Relaxed point defects in Cu2MgSiTe4 (I-4)

Each is one defect in a periodic cell, named by the atoms that it adds and removes. Nearby atoms may have rearranged, and its site needn't be the most stable one. Unless it was free, the lattice is the bulk crystal's, which may come from another functional.

One Te vacancy (Cu16Mg8Si8Te31), relaxed in r2SCAN+rVV10:
63
Lattice="-12.0523 0 0 0 -12.0523 0 18.0784 18.0784 12.0799" pbc="T T T"
Cu -0.001 -6.011 0.035
Cu -0.031 -0.003 0.007
Te -4.561 1.317 1.53
Te -7.482 -7.42 1.562
Te -1.459 -7.429 1.595
Te -4.597 -4.606 1.56
Te 1.407 -4.564 1.633
Te -7.514 -1.417 1.586
Te -1.429 -1.422 1.599
Te 1.42 1.408 1.572
Cu -6.003 2.979 2.93
Si -3.035 -6.005 3.023
Si 3.005 -6.004 3.003
Cu -6.041 -3.014 3.017
Si 2.956 -0.015 3.035
Cu -0.039 2.986 3.032
Cu 0.031 -2.913 3.143
Si -2.962 -0.003 3.059
Te 4.492 1.499 4.4
Te -4.478 4.466 4.42
Te 1.572 4.472 4.438
Te -1.615 -4.451 4.477
Te 4.371 -4.421 4.467
Te -4.401 -1.585 4.452
Te -1.585 1.581 4.554
Te 1.482 -1.327 4.672
Cu 3.367 3.274 5.696
Cu 2.895 -2.987 5.978
Cu 8.985 3.064 6.005
Cu -2.976 -2.964 6.057
Mg 6.064 -0.031 6.059
Mg -0.056 6 6.08
Mg 5.988 6.037 6.057
Mg 0.173 0.562 6.565
Te 7.609 1.604 7.609
Te 10.439 4.378 7.622
Te 1.559 7.63 7.611
Te 7.652 7.63 7.618
Te 4.505 10.326 7.554
Te 10.573 10.53 7.561
Te 4.394 4.393 7.651
Si 12.076 2.673 8.696
Si 6.033 2.983 9.044
Si 12.048 9.046 9.035
Cu 2.916 5.987 9.102
Cu 9.055 6.005 9.076
Si 6.051 8.978 9.078
Cu 9.043 12.006 9.059
Cu 3.384 11.658 9.36
Te 13.33 4.394 10.317
Te 7.393 4.587 10.494
Te 4.582 7.436 10.499
Te 10.68 7.462 10.503
Te 7.409 10.606 10.506
Te 13.42 10.657 10.492
Te 4.607 13.518 10.538
Te 10.605 13.496 10.462
Mg 9.022 15.053 12.049
Mg 14.995 15.146 12.049
Cu 12.066 17.952 12.008
Mg 9.038 9.029 12.066
Mg 15.045 9.055 12.073
Cu 11.999 12.107 12.07
